Relaxed crystal structures

Ta4NiB (P4/nbm), relaxed in r2SCAN:
{"group": "P4/nbm", "origin": 1, "cell": {"a": 5.97, "c": 4.902}, "sites": [["Ni", "2a", 0, 0, 0], ["B", "2b", 0, 0, 0.5], ["Ta", "8m", 0.1618, 0.6618, 0.2581]]}

Ta8Sn (I4/mmm), relaxed in PBEsol:
{"group": "I4/mmm", "cell": {"a": 9.826, "c": 3.366}, "sites": [["Ta", "8h", 0.3289, 0.3289, 0], ["Ta", "8i", 0.3347, 0, 0], ["Sn", "2a", 0, 0, 0]]}

TaGe (Pnma), relaxed in r2SCAN:
{"group": "Pnma", "cell": {"a": 6.231, "b": 3.336, "c": 6.819}, "sites": [["Ta", "4c", 0.0031, 0.25, 0.1754], ["Ge", "4c", 0.1712, 0.25, 0.5602]]}
